Relaxed structures: NaGaCr2O8

Biaxial strain was applied to NaGaCr2O8 in the (100) plane. Positive strain is tensile. The atoms and the rest of the lattice relaxed, so that the only stress is the imposed one.

NaGaCr2O8 (C2/m), relaxed in PBEsol (VASP):
{"group": "C2/m", "cell": {"a": 8.49, "b": 5.458, "c": 6.89, "beta": 90.2}, "sites": [["Cr", "4i", 0.139, 0.5, 0.2765], ["Ga", "2c", 0, 0, 0.5], ["Na", "2a", 0, 0, 0], ["O", "4i", 0.2211, 0.5, 0.0684], ["O", "4i", 0.2287, 0, 0.5502], ["O", "8j", 0.0276, 0.2467, 0.2954]]}

NaGaCr2O8 (C2/m), relaxed in r2SCAN (VASP):
{"group": "C2/m", "cell": {"a": 8.442, "b": 5.485, "c": 6.803, "beta": 90.58}, "sites": [["Cr", "4i", 0.1368, 0.5, 0.2738], ["Ga", "2c", 0, 0, 0.5], ["Na", "2a", 0, 0, 0], ["O", "4i", 0.2203, 0.5, 0.0626], ["O", "4i", 0.2301, 0, 0.5477], ["O", "8j", 0.0245, 0.2463, 0.2924]]}

NaGaCr2O8 (C2/m), +1.2% biaxial strain in the (100) plane, relaxed in HSE06 (VASP):
{"group": "C2/m", "cell": {"a": 8.507, "b": 5.512, "c": 7.036, "beta": 90.18}, "sites": [["Cr", "4i", 0.1407, 0.5, 0.7199], ["Ga", "2c", 0, 0, 0.5], ["Na", "2a", 0, 0, 0], ["O", "4i", 0.2204, 0.5, 0.9227], ["O", "4i", 0.2262, 0, 0.4443], ["O", "8j", 0.0321, 0.2494, 0.6993]]}

NaGaCr2O8 (C2/m), +1.2% biaxial strain in the (100) plane, relaxed in PBEsol (VASP):
{"group": "C2/m", "cell": {"a": 8.422, "b": 5.524, "c": 6.973, "beta": 90.24}, "sites": [["Cr", "4i", 0.1372, 0.5, 0.2799], ["Ga", "2c", 0, 0, 0.5], ["Na", "2a", 0, 0, 0], ["O", "4i", 0.221, 0.5, 0.0748], ["O", "4i", 0.2298, 0, 0.548], ["O", "8j", 0.0265, 0.2476, 0.2981]]}

NaGaCr2O8 (C2/m), +1.2% biaxial strain in the (100) plane, relaxed in r2SCAN (VASP):
{"group": "C2/m", "cell": {"a": 8.372, "b": 5.551, "c": 6.884, "beta": 90.64}, "sites": [["Cr", "4i", 0.1347, 0.5, 0.277], ["Ga", "2c", 0, 0, 0.5], ["Na", "2a", 0, 0, 0], ["O", "4i", 0.2199, 0.5, 0.0689], ["O", "4i", 0.2315, 0, 0.5456], ["O", "8j", 0.0232, 0.2471, 0.295]]}

NaGaCr2O8 (C2/m), +2.4% biaxial strain in the (100) plane, relaxed in HSE06 (VASP):
{"group": "C2/m", "cell": {"a": 8.448, "b": 5.578, "c": 7.12, "beta": 90.34}, "sites": [["Cr", "4i", 0.1398, 0.5, 0.7164], ["Ga", "2c", 0, 0, 0.5], ["Na", "2a", 0, 0, 0], ["O", "4i", 0.2215, 0.5, 0.9163], ["O", "4i", 0.227, 0, 0.4467], ["O", "8j", 0.0317, 0.2508, 0.6964]]}

NaGaCr2O8 (C2/m), +2.4% biaxial strain in the (100) plane, relaxed in PBEsol (VASP):
{"group": "C2/m", "cell": {"a": 8.36, "b": 5.589, "c": 7.055, "beta": 90.19}, "sites": [["Cr", "4i", 0.1359, 0.5, 0.2834], ["Ga", "2c", 0, 0, 0.5], ["Na", "2a", 0, 0, 0], ["O", "4i", 0.2215, 0.5, 0.0812], ["O", "4i", 0.2308, 0, 0.5457], ["O", "8j", 0.0256, 0.2488, 0.301]]}

NaGaCr2O8 (C2/m), +2.4% biaxial strain in the (100) plane, relaxed in r2SCAN (VASP):
{"group": "C2/m", "cell": {"a": 8.308, "b": 5.616, "c": 6.965, "beta": 90.7}, "sites": [["Cr", "4i", 0.133, 0.5, 0.2801], ["Ga", "2c", 0, 0, 0.5], ["Na", "2a", 0, 0, 0], ["O", "4i", 0.2196, 0.5, 0.0749], ["O", "4i", 0.2323, 0, 0.5439], ["O", "8j", 0.0222, 0.2481, 0.2977]]}

NaGaCr2O8 (C2/m), +3.6% biaxial strain in the (100) plane, relaxed in HSE06 (VASP):
{"group": "C2/m", "cell": {"a": 8.396, "b": 5.643, "c": 7.203, "beta": 90.57}, "sites": [["Cr", "4i", 0.1394, 0.5, 0.7131], ["Ga", "2c", 0, 0, 0.5], ["Na", "2a", 0, 0, 0], ["O", "4i", 0.2228, 0.5, 0.9106], ["O", "4i", 0.2272, 0, 0.4485], ["O", "8j", 0.0317, 0.2524, 0.6935]]}

NaGaCr2O8 (C2/m), +3.6% biaxial strain in the (100) plane, relaxed in PBEsol (VASP):
{"group": "C2/m", "cell": {"a": 8.308, "b": 5.655, "c": 7.138, "beta": 90.03}, "sites": [["Cr", "4i", 0.135, 0.5, 0.2867], ["Ga", "2c", 0, 0, 0.5], ["Na", "2a", 0, 0, 0], ["O", "4i", 0.2224, 0.5, 0.0872], ["O", "4i", 0.2313, 0, 0.5439], ["O", "8j", 0.0253, 0.2502, 0.3039]]}

NaGaCr2O8 (C2/m), +3.6% biaxial strain in the (100) plane, relaxed in r2SCAN (VASP):
{"group": "C2/m", "cell": {"a": 8.255, "b": 5.682, "c": 7.047, "beta": 90.64}, "sites": [["Cr", "4i", 0.1318, 0.5, 0.2832], ["Ga", "2c", 0, 0, 0.5], ["Na", "2a", 0, 0, 0], ["O", "4i", 0.2199, 0.5, 0.0807], ["O", "4i", 0.233, 0, 0.5423], ["O", "8j", 0.0217, 0.2494, 0.3005]]}

NaGaCr2O8 (C2/m), +3.6% biaxial strain in the (100) plane, other dimensions held, relaxed in HSE06 (VASP):
{"group": "C2/m", "cell": {"a": 8.576, "b": 5.643, "c": 7.203, "beta": 90.1}, "sites": [["Cr", "4i", 0.1413, 0.5, 0.7136], ["Ga", "2c", 0, 0, 0.5], ["Na", "2a", 0, 0, 0], ["O", "4i", 0.2192, 0.5, 0.9125], ["O", "4i", 0.2232, 0, 0.4436], ["O", "8j", 0.0355, 0.2526, 0.6921]]}

NaGaCr2O8 (C2/m), +3.6% biaxial strain in the (100) plane, other dimensions held, relaxed in PBEsol (VASP):
{"group": "C2/m", "cell": {"a": 8.49, "b": 5.655, "c": 7.138, "beta": 90.21}, "sites": [["Cr", "4i", 0.138, 0.5, 0.2863], ["Ga", "2c", 0, 0, 0.5], ["Na", "2a", 0, 0, 0], ["O", "4i", 0.2208, 0.5, 0.0854], ["O", "4i", 0.227, 0, 0.5485], ["O", "8j", 0.0301, 0.2505, 0.3052]]}

NaGaCr2O8 (C2/m), +3.6% biaxial strain in the (100) plane, other dimensions held, relaxed in r2SCAN (VASP):
{"group": "C2/m", "cell": {"a": 8.444, "b": 5.682, "c": 7.047, "beta": 90.58}, "sites": [["Cr", "4i", 0.1356, 0.5, 0.2833], ["Ga", "2c", 0, 0, 0.5], ["Na", "2a", 0, 0, 0], ["O", "4i", 0.2198, 0.5, 0.0794], ["O", "4i", 0.2285, 0, 0.5465], ["O", "8j", 0.027, 0.2498, 0.3019]]}
